Relaxed surfaces of Tl2BaO (P4/nmm)

Miller indices refer to the conventional cell with roughly a = 3.9 Å, c = 26.8 Å. A slab's termination, or an adsorbate's site, needn't be the most stable one. Unless it was free, the lattice is the bulk crystal's, which may come from another functional.

A (001) slab (4 Ba, 4 O and 8 Tl atoms), relaxed in r2SCAN with the first 9 atoms held:
16
Lattice="3.8904 0 0 0 3.8904 0 0 0 40.5287" pbc="T T F"
Tl 0.973 0.973 13.764
Tl 2.918 2.918 15.772
Tl 0.973 0.973 17.743
Tl 2.918 2.918 19.751
Tl 0.973 0.973 21.637
Ba 2.918 2.918 24.266
O 0.973 0.973 24.434
O 2.918 2.918 26.948
Ba 0.973 0.973 27.048
Tl 2.918 2.918 8.055
Tl 0.973 0.973 9.922
Tl 2.918 2.918 11.818
Ba 2.918 2.918 29.86
O 0.973 0.973 29.987
O 2.918 2.918 32.441
Ba 0.973 0.973 32.607

A (110) slab (16 Ba, 16 O and 32 Tl atoms), relaxed in r2SCAN:
64
Lattice="5.5018 0 0 0 27.3582 0 0 0 24.0527" pbc="T T F"
Tl 2.751 8.762 7.806
Tl 0 18.596 7.806
Ba 0 1.372 7.907
Ba 2.751 4.015 7.892
Tl 0 6.62 7.854
Tl 2.751 20.739 7.854
Ba 0 23.343 7.892
Ba 2.751 25.986 7.907
O 2.751 1.434 8.052
O 0 3.977 8.126
O 2.751 23.381 8.126
O 0 25.924 8.052
Tl 2.751 12.726 8.161
Tl 0 14.632 8.161
Tl 0 10.583 8.356
Tl 2.751 16.776 8.356
Tl 2.751 6.688 10.326
Tl 0 20.67 10.326
O 0 1.438 10.523
O 2.751 3.98 10.49
O 0 23.378 10.49
O 2.751 25.921 10.523
Ba 2.751 1.372 10.659
Ba 0 4.176 10.671
Ba 2.751 23.182 10.671
Ba 0 25.986 10.659
Tl 0 8.255 10.796
Tl 2.751 10.48 10.769
Tl 0 12.634 10.819
Tl 2.751 14.724 10.819
Tl 0 16.878 10.769
Tl 2.751 19.103 10.796
Tl 2.751 12.634 13.234
Tl 0 14.724 13.234
Tl 2.751 8.255 13.256
Tl 0 10.48 13.283
Tl 2.751 16.878 13.283
Tl 0 19.103 13.256
Ba 0 1.372 13.394
Ba 2.751 4.176 13.381
Ba 0 23.182 13.381
Ba 2.751 25.986 13.394
O 2.751 1.438 13.529
O 0 25.921 13.529
O 0 3.98 13.563
O 2.751 23.378 13.563
Tl 0 6.688 13.727
Tl 2.751 20.67 13.727
Tl 2.751 10.583 15.697
Tl 0 16.776 15.697
O 2.751 3.977 15.927
Tl 0 12.726 15.892
Tl 2.751 14.632 15.892
O 0 23.381 15.927
O 0 1.434 16
O 2.751 25.924 16
Ba 2.751 1.372 16.146
Ba 0 25.986 16.146
Ba 0 4.015 16.161
Tl 2.751 6.62 16.199
Tl 0 8.762 16.247
Tl 2.751 18.596 16.247
Tl 0 20.739 16.199
Ba 2.751 23.343 16.161

A (111) slab (16 Ba, 16 O and 32 Tl atoms), relaxed in r2SCAN:
64
Lattice="5.5018 0 0 2.7509 27.4962 0 0 0 26.5475" pbc="T T F"
Tl 5.502 18.516 8.307
Tl 5.502 14.838 8.545
Tl 2.751 20.427 8.676
Ba 5.502 22.947 8.877
O 2.751 22.951 9.12
Ba 2.751 25.567 9.071
Ba 2.751 0.789 9.25
Tl 2.751 16.777 9.23
O 5.502 25.5 9.217
O 5.502 0.826 9.391
Ba 5.502 3.394 9.388
O 2.751 3.375 9.629
Tl 2.751 6.012 9.583
Tl 5.502 8.731 9.983
Tl 5.502 12.099 10.336
Tl 2.751 10.279 10.497
Tl 2.751 13.857 10.646
Tl 5.502 20.149 11.124
Tl 5.502 16.483 11.322
O 5.502 22.791 11.469
Tl 5.502 5.975 11.745
Ba 2.751 22.611 11.677
O 2.751 25.322 11.676
Tl 2.751 18.779 11.761
Ba 5.502 25.386 11.824
O 2.751 0.686 11.864
Ba 5.502 0.614 11.996
O 5.502 3.195 11.985
Ba 2.751 3.428 12.179
Tl 2.751 7.534 12.555
Tl 5.502 9.979 13.129
Tl 5.502 13.852 13.172
Tl 2.751 11.993 13.375
Tl 2.751 15.866 13.418
Tl 5.502 18.311 13.992
Ba 5.502 22.417 14.368
O 2.751 22.65 14.562
Ba 2.751 25.231 14.551
Ba 2.751 0.459 14.723
O 5.502 25.159 14.684
Tl 5.502 7.066 14.787
Tl 2.751 19.87 14.802
O 5.502 0.523 14.872
Ba 5.502 3.234 14.87
O 2.751 3.054 15.079
Tl 2.751 9.362 15.226
Tl 2.751 5.696 15.423
Tl 5.502 11.988 15.902
Tl 5.502 15.566 16.051
Tl 2.751 13.746 16.211
Tl 2.751 17.114 16.564
O 5.502 22.47 16.918
Tl 5.502 19.833 16.964
Ba 2.751 22.451 17.16
O 2.751 25.019 17.157
O 2.751 0.345 17.33
Tl 5.502 9.068 17.318
Ba 5.502 25.056 17.298
O 5.502 2.894 17.428
Ba 5.502 0.278 17.477
Ba 2.751 2.898 17.67
Tl 5.502 5.418 17.872
Tl 2.751 11.007 18.003
Tl 2.751 7.329 18.24
